Relaxed structures: amorphous Fe51Co34Zr15

A learned potential made each cell by melting and quenching, and DFT then relaxed it at 0 K.

A cell of the glass, with its volume free (34 Co, 51 Fe and 15 Zr atoms), relaxed in r2SCAN:
100
Lattice="10.9665 0 0 0 10.9665 0 0 0 10.9665" pbc="T T T"
Fe 4.173 0.973 0.06
Zr 8.974 7.175 0.131
Zr 8.961 3.715 0.234
Co 6.145 8.032 0.237
Fe 4.462 3.338 0.26
Co 7.12 5.697 0.32
Fe 10.792 1.231 0.432
Fe 3.742 9.612 0.608
Co 3.596 7.372 1.027
Co 0.366 3.362 1.122
Co 5.969 10.525 1.066
Zr 0.932 7.743 1.183
Zr 2.501 5.059 1.307
Fe 6.703 3.523 1.524
Fe 7.703 9.122 1.706
Zr 8.326 0.846 1.774
Fe 5.413 5.928 1.787
Co 9.968 9.714 1.755
Fe 1.316 10.389 1.815
Co 5.406 1.653 1.985
Fe 10.578 5.429 2.009
Zr 2.424 2.011 2.084
Co 5.153 8.643 2.528
Co 3.927 10.853 2.547
Fe 8.219 5.327 2.574
Co 4.702 3.879 2.656
Co 7.06 7.269 2.88
Fe 9.272 3.133 3.008
Fe 9.664 7.441 3.051
Fe 2.8 8.701 3.128
Co 10.901 1.193 3.171
Co 0.688 3.835 3.42
Co 3.841 6.397 3.443
Fe 6.261 10.75 3.452
Fe 6.899 2.485 3.703
Fe 0.245 9.426 3.757
Fe 8.496 9.348 3.911
Co 2.056 0.002 4.115
Fe 2.929 4.27 4.091
Zr 1.304 6.619 4.173
Zr 6.11 5.205 4.531
Fe 9.831 5.159 4.546
Zr 4.412 1.957 4.604
Fe 4.154 9.968 4.75
Co 6.166 8.538 4.754
Fe 1.75 2.176 4.903
Fe 10.445 2.62 5.142
Fe 8.357 7.148 5.142
Zr 8.578 0.696 5.184
Fe 8.198 3.551 5.442
Fe 3.98 7.674 5.489
Fe 1.742 8.919 5.635
Co 10.011 8.894 5.74
Fe 1.14 4.5 5.811
Fe 5.958 0.128 5.905
Co 0.185 0.221 5.901
Co 3.843 5.379 5.968
Co 6.308 2.445 6.242
Fe 7.607 9.334 6.407
Fe 10.613 6.604 6.576
Fe 6.411 7.142 6.728
Zr 2.641 0.332 6.781
Fe 3.097 3.294 6.778
Co 8.162 5.562 6.82
Fe 10.063 4.162 7.013
Fe 2.089 6.542 7.038
Co 9.634 1.662 7.324
Fe 0.901 2.483 7.253
Fe 5.027 9.386 7.312
Fe 5.659 4.576 7.356
Co 0.516 9.212 7.654
Co 2.781 8.564 7.833
Co 9.315 10.294 7.756
Fe 4.433 6.739 7.935
Fe 8.97 7.785 7.927
Fe 7.214 0.339 8.08
Zr 7.857 3.139 8.275
Co 1.034 4.833 8.297
Zr 4.89 1.936 8.438
Fe 0.37 0.617 8.663
Fe 3.583 4.571 8.74
Co 6.929 8.683 8.726
Fe 9.486 5.479 8.942
Fe 6.979 6.288 8.987
Fe 0.375 7.209 9.027
Fe 3.462 10.502 9.08
Co 10.515 3.051 9.259
Co 9.009 1.121 9.731
Co 2.501 6.512 9.713
Co 4.399 8.248 9.666
Co 5.611 10.369 9.761
Zr 2.077 2.664 9.862
Fe 6.176 4.045 9.927
Co 2.033 8.811 10.094
Zr 10.447 9.673 10.166
Fe 4.75 5.976 10.371
Fe 7.846 10.12 10.388
Fe 1.865 0.16 10.62
Fe 6.703 1.622 10.552
Co 0.33 5.262 10.551

A cell of the glass, with its volume free (34 Co, 51 Fe and 15 Zr atoms), relaxed in r2SCAN:
100
Lattice="10.9518 0 0 0 10.9518 0 0 0 10.9518" pbc="T T T"
Fe 9.463 0.821 0.018
Fe 1.317 0.343 0.051
Co 2.153 2.627 0.242
Fe 0.639 4.457 0.329
Co 10.356 9.515 0.486
Fe 4.504 2.755 0.61
Co 5.961 9.333 0.646
Co 10.252 6.376 0.93
Fe 8.287 7.89 1.027
Co 5.831 0.849 1.064
Co 3.733 6.227 1.067
Co 7.898 5.388 1.229
Co 0.202 2.119 1.348
Co 3.05 10.024 1.309
Zr 7.632 2.505 1.431
Co 5.531 4.715 1.487
Zr 1.438 8.071 1.459
Fe 8.029 10.418 1.497
Fe 2.784 1.242 2.1
Fe 4.298 8.163 2.13
Zr 2.43 4.328 2.204
Fe 0.538 10.73 2.342
Fe 6.349 6.982 2.469
Fe 9.906 8.659 2.639
Zr 9.995 4.148 2.686
Fe 9.628 1.316 3.083
Co 8.648 6.605 3.103
Zr 5.124 10.511 3.08
Zr 5.116 2.702 3.212
Co 7.469 8.866 3.256
Fe 0.039 6.533 3.363
Fe 7.189 4.766 3.513
Fe 7.406 0.722 3.565
Co 1.229 2.33 3.579
Fe 4.887 5.529 3.631
Fe 2.692 9.747 3.816
Zr 2.651 6.795 4.065
Co 0.654 8.844 4.345
Fe 9.33 10.166 4.382
Fe 4.961 8.156 4.488
Co 3.282 1.278 4.608
Co 0.946 4.593 4.647
Fe 0.514 0.423 4.677
Fe 7.886 2.827 4.714
Fe 3.337 4.043 4.871
Fe 9.307 7.838 5.045
Fe 10.334 2.715 5.057
Co 9.423 5.32 5.111
Fe 7.035 6.952 5.204
Co 6.731 9.786 5.198
Fe 5.768 1.176 5.366
Fe 5.697 3.952 5.52
Fe 0.471 6.792 5.759
Co 4.383 10.193 5.753
Fe 8.294 0.665 5.923
Fe 4.76 6.11 6.029
Co 2.774 8.183 6.204
Fe 2.149 10.619 6.192
Co 7.576 4.971 6.414
Zr 1.734 2.585 6.494
Co 2.364 5.475 6.502
Co 5.432 8.41 6.844
Fe 8.064 9.097 6.878
Fe 10.643 0.798 6.955
Fe 10.853 4.685 6.979
Co 9.37 2.793 7.092
Zr 0.011 9.167 7.08
Fe 4.055 1.172 7.226
Fe 4.029 3.883 7.386
Zr 6.787 2.443 7.458
Fe 9.398 6.802 7.454
Fe 6.16 10.671 7.592
Fe 6.996 7.009 7.939
Fe 3.434 9.519 8.024
Fe 1.154 6.887 8.058
Fe 8.72 0.497 8.32
Fe 5.922 4.929 8.273
Co 1.823 0.427 8.398
Zr 3.845 6.73 8.444
Fe 8.55 4.539 8.511
Co 1.914 4.593 8.717
Fe 2.992 2.504 9.131
Co 5.585 9 9.161
Zr 0.001 2.498 9.271
Fe 10.723 10.53 9.322
Fe 10.644 5.449 9.352
Co 5.424 2.361 9.502
Co 8.193 2.405 9.611
Zr 8.202 9.137 9.62
Co 1.735 9.098 9.781
Fe 10.636 7.817 9.854
Co 6.934 0.455 10.036
Co 8.512 6.332 9.991
Zr 4.07 0.166 10.127
Co 4.073 4.59 10.138
Fe 6.726 4.121 10.392
Fe 1.92 6.299 10.436
Zr 6.036 6.768 10.667
Fe 3.761 8.348 10.651
Co 9.331 4.061 10.889

A cell of the glass, with its volume free (34 Co, 51 Fe and 15 Zr atoms), relaxed in r2SCAN:
100
Lattice="10.9808 0 0 0 10.9808 0 0 0 10.9808" pbc="T T T"
Co 9.73 9.377 0.027
Zr 9.436 2.948 0.135
Co 10.345 5.569 0.479
Fe 6.22 6.661 0.536
Fe 8.264 0.479 0.618
Fe 3.969 10.318 0.925
Fe 4.691 4.78 1.094
Zr 1.832 5.696 1.22
Fe 6.593 9.481 1.221
Co 10.675 0.49 1.264
Zr 8.755 7.321 1.397
Co 1.987 0.541 1.543
Fe 5.954 0.921 1.525
Fe 7.54 4.592 1.457
Co 0.595 2.919 1.635
Co 2.834 3.186 1.833
Zr 0.823 8.71 1.882
Zr 4.17 7.733 2.09
Co 7.565 2.385 2.302
Co 9.166 9.877 2.267
Co 9.853 4.462 2.506
Co 5.41 3.238 2.642
Fe 3.936 1.301 2.675
Fe 6.092 5.751 2.957
Fe 7.479 0.042 3.163
Fe 3.556 4.982 3.246
Fe 5.125 10.246 3.163
Co 2.593 10.084 3.255
Zr 9.73 1.914 3.436
Fe 10.926 6.47 3.364
Co 1.19 4.283 3.606
Fe 1.585 1.556 3.686
Fe 8.408 6.044 3.735
Fe 0.149 10.566 3.672
Co 2.225 6.892 3.908
Zr 6.851 8.345 3.911
Fe 9.625 8.511 4.042
Fe 7.649 3.884 4.185
Co 3.42 2.829 4.43
Fe 4.566 6.563 4.714
Fe 3.877 8.83 4.736
Fe 5.339 4.334 4.837
Zr 6.198 1.636 4.873
Fe 9.969 4.538 4.909
Fe 3.779 0.312 4.961
Co 8.814 10.64 5.115
Fe 0.892 3.02 5.616
Co 0.867 5.96 5.633
Co 6.908 6.119 5.642
Co 9.59 6.772 5.583
Co 0.025 0.859 5.672
Fe 2.849 4.755 5.723
Co 5.873 10.13 5.722
Zr 0.806 9.127 5.767
Co 2.233 1.107 6.291
Fe 2.819 7.28 6.394
Fe 5.418 7.956 6.429
Zr 8.871 2.536 6.495
Fe 4.542 2.936 6.6
Co 6.665 4.132 6.854
Zr 8.292 8.592 6.862
Fe 3.432 9.73 6.963
Fe 4.701 5.64 7.083
Co 7.268 0.23 7.283
Fe 0.011 4.448 7.265
Fe 9.705 0.098 7.41
Fe 8.569 5.664 7.419
Fe 4.729 0.645 7.526
Fe 10.829 7.055 7.577
Zr 2.528 2.756 8.139
Fe 1.226 0.097 8.156
Fe 5.811 9.474 8.246
Fe 6.329 2.194 8.26
Fe 1.792 8.588 8.44
Fe 10.735 2.357 8.518
Fe 6.443 6.867 8.458
Co 4.026 7.822 8.469
Zr 2.058 5.835 8.627
Fe 10.524 9.236 8.64
Co 8.306 3.727 8.781
Co 8.315 1.423 9.14
Co 10.164 5.162 9.238
Fe 8.271 10.081 9.247
Zr 5.607 4.444 9.44
Fe 9.112 7.379 9.359
Fe 3.442 10.358 9.42
Fe 10.282 0.418 9.891
Fe 6.101 0.076 10.03
Co 7.923 5.575 10.243
Co 7.217 8.33 10.203
Fe 0.84 3.903 10.275
Co 3.118 4.151 10.344
Fe 0.345 7.522 10.284
Fe 4.105 6.423 10.373
Fe 1.353 1.555 10.459
Co 4.989 8.669 10.46
Co 1.202 10.073 10.498
Co 2.627 8.168 10.675
Zr 4.183 1.908 10.811
Co 6.813 2.556 10.856

A cell of the glass, with its volume free (34 Co, 51 Fe and 15 Zr atoms), relaxed in r2SCAN:
100
Lattice="10.9601 0 0 0 10.9601 0 0 0 10.9601" pbc="T T T"
Fe 3.222 0.02 0.004
Fe 5.609 3.696 0.033
Fe 7.98 8.907 0.002
Fe 10.337 9.448 0.063
Co 5.003 6.252 0.173
Fe 3.187 2.369 0.286
Co 9.581 2.57 0.545
Zr 0.688 0.953 0.82
Co 5.149 1.12 0.995
Fe 3.495 4.633 0.961
Fe 2.785 7.107 0.961
Fe 6.085 8.092 1.15
Co 9.035 0.167 1.236
Zr 7.725 5.809 1.187
Zr 10.559 7.16 1.431
Fe 1.528 9.316 1.377
Fe 1.311 5.272 1.558
Fe 6.819 10.515 1.698
Fe 10.094 4.206 2.139
Zr 7.36 2.465 2.171
Zr 4.08 9.519 2.192
Co 3.023 0.861 2.351
Co 4.342 2.851 2.377
Fe 1.748 3.065 2.428
Co 5.547 4.803 2.367
Fe 8.425 8.632 2.374
Co 4.53 6.821 2.558
Fe 10.454 10.091 2.779
Co 9.957 1.814 2.942
Fe 2.093 7.372 3.149
Fe 5.416 0.834 3.542
Co 9.123 6.336 3.545
Co 6.803 7.113 3.465
Fe 1.086 0.842 3.638
Fe 7.356 4.66 3.724
Co 6.242 9.33 3.688
Fe 8.252 10.874 3.749
Co 10.802 8.031 3.827
Fe 0.431 5.584 3.855
Co 1.845 9.609 3.908
Zr 3.084 4.958 4.257
Co 3.218 2.181 4.437
Fe 5.449 3.248 4.391
Fe 4.23 8.019 4.533
Co 0.868 3.088 4.644
Co 8.588 8.498 4.801
Co 3.637 10.739 4.774
Co 7.478 1.863 4.86
Zr 9.4 3.8 4.926
Fe 5.558 5.777 4.917
Fe 10.009 1.116 5.194
Fe 10.924 9.834 5.387
Fe 7.898 6.153 5.574
Fe 6.388 10.662 5.59
Zr 1.753 7.566 5.829
Fe 1.62 1.118 5.938
Co 10.112 6.837 5.886
Fe 6.422 8.152 5.955
Fe 6.898 3.857 6.182
Fe 0.609 4.98 6.253
Fe 8.629 10.178 6.389
Fe 4.339 9.385 6.591
Zr 4.599 1.561 6.718
Co 2.362 3.301 6.673
Fe 4.523 4.344 6.69
Fe 4.332 6.897 6.678
Fe 10.906 2.709 6.975
Fe 2.058 10.096 7.062
Zr 8.151 1.744 7.425
Co 6.415 5.89 7.366
Co 10.636 0.408 7.477
Fe 2.579 5.515 7.519
Fe 8.318 7.685 7.496
Zr 9.06 4.893 7.898
Co 6.231 10.588 8.001
Zr 10.747 8.862 8.095
Fe 0.44 6.394 8.344
Fe 2.721 7.973 8.414
Fe 6.168 3.63 8.55
Co 0.946 4.146 8.614
Fe 3.822 10.313 8.731
Zr 1.862 1.483 8.778
Fe 8.307 9.844 8.764
Zr 5.852 8.117 8.888
Fe 3.588 3.559 9.024
Fe 4.534 5.741 8.954
Co 10.191 2.632 9.297
Fe 4.825 1.491 9.521
Co 7.134 5.82 9.614
Co 9.989 0.359 9.733
Co 1.497 9.947 9.74
Co 9.227 7.203 9.765
Co 2.315 5.651 10.014
Fe 8.032 3.709 10.212
Zr 7.436 1.109 10.325
Co 1.041 7.628 10.284
Fe 10.382 5.128 10.488
Co 3.629 8.611 10.491
Fe 5.555 10.142 10.553
Co 1.19 3.523 10.875
